Relaxed crystal structures

Li8BaPt4 (I4/mmm), relaxed in r2SCAN:
{"group": "I4/mmm", "cell": {"a": 8.949, "c": 5.437}, "sites": [["Li", "8i", 0.3429, 0, 0], ["Li", "8j", 0.2606, 0.5, 0], ["Ba", "2a", 0, 0, 0], ["Pt", "8f", 0.25, 0.25, 0.25]]}

BaPtAu4 (P-6m2), relaxed in r2SCAN:
{"group": "P-6m2", "cell": {"a": 5.765, "c": 4.487}, "sites": [["Ba", "1a", 0, 0, 0], ["Pt", "1c", "1/3", "2/3", 0], ["Au", "1e", "2/3", "1/3", 0], ["Au", "3k", 0.4987, 0.5013, 0.5]]}

BaPt2Au3 (P6/mmm), relaxed in r2SCAN:
{"group": "P6/mmm", "cell": {"a": 5.732, "c": 4.431}, "sites": [["Ba", "1a", 0, 0, 0], ["Pt", "2c", "1/3", "2/3", 0], ["Au", "3g", 0.5, 0, 0.5]]}

BaPtAu4 (P6/mmm), relaxed in r2SCAN:
{"group": "P6/mmm", "cell": {"a": 5.771, "c": 8.97}, "sites": [["Ba", "1a", 0, 0, 0], ["Ba", "1b", 0, 0, 0.5], ["Pt", "2c", "1/3", "2/3", 0], ["Au", "2d", "1/3", "2/3", 0.5], ["Au", "6i", 0.5, 0, 0.2453]]}

Ba3Pt4Au11 (P-62m), relaxed in r2SCAN:
{"group": "P-62m", "cell": {"a": 9.971, "c": 4.463}, "sites": [["Ba", "3f", 0.6737, 0, 0], ["Pt", "1a", 0, 0, 0], ["Pt", "3f", 0.3346, 0, 0], ["Au", "2c", "1/3", "2/3", 0], ["Au", "3g", 0.1667, 0, 0.5], ["Au", "6k", 0.5004, 0.665, 0.5]]}

Ba3Pt7Au8 (P-62m), relaxed in r2SCAN:
{"group": "P-62m", "cell": {"a": 9.816, "c": 4.47}, "sites": [["Ba", "3f", 0.669, 0, 0], ["Pt", "1a", 0, 0, 0], ["Au", "3f", 0.342, 0, 0], ["Au", "2c", "1/3", "2/3", 0], ["Au", "3g", 0.1697, 0, 0.5], ["Pt", "6k", 0.4941, 0.6592, 0.5]]}

Ba3Pt7Ag8 (P-62m), relaxed in r2SCAN:
{"group": "P-62m", "cell": {"a": 9.773, "c": 4.501}, "sites": [["Ba", "3f", 0.6649, 0, 0], ["Pt", "1a", 0, 0, 0], ["Ag", "3f", 0.3376, 0, 0], ["Ag", "2c", "1/3", "2/3", 0], ["Ag", "3g", 0.1696, 0, 0.5], ["Pt", "6k", 0.492, 0.6556, 0.5]]}

Ba3Pt7Au8 (Cmmm), relaxed in r2SCAN:
{"group": "Cmmm", "cell": {"a": 5.626, "b": 9.879, "c": 13.419}, "sites": [["Ba", "2d", 0, 0, 0.5], ["Ba", "4k", 0, 0, 0.1598], ["Pt", "2b", 0.5, 0, 0], ["Pt", "4e", 0.25, 0.25, 0], ["Pt", "8m", 0.25, 0.25, 0.3326], ["Au", "4l", 0, 0.5, 0.3342], ["Au", "4j", 0, 0.3233, 0.5], ["Au", "8n", 0, 0.3288, 0.1661]]}

Ba3Pt7Au8 (Cmmm), relaxed in r2SCAN:
{"group": "Cmmm", "cell": {"a": 9.776, "b": 17.019, "c": 4.483}, "sites": [["Ba", "2a", 0, 0, 0], ["Ba", "4i", 0, 0.3345, 0], ["Au", "4g", 0.3336, 0, 0], ["Au", "8p", 0.1626, 0.1627, 0], ["Au", "4f", 0.25, 0.25, 0.5], ["Pt", "2c", 0.5, 0, 0.5], ["Pt", "4j", 0, 0.1632, 0.5], ["Pt", "8q", 0.2507, 0.0822, 0.5]]}
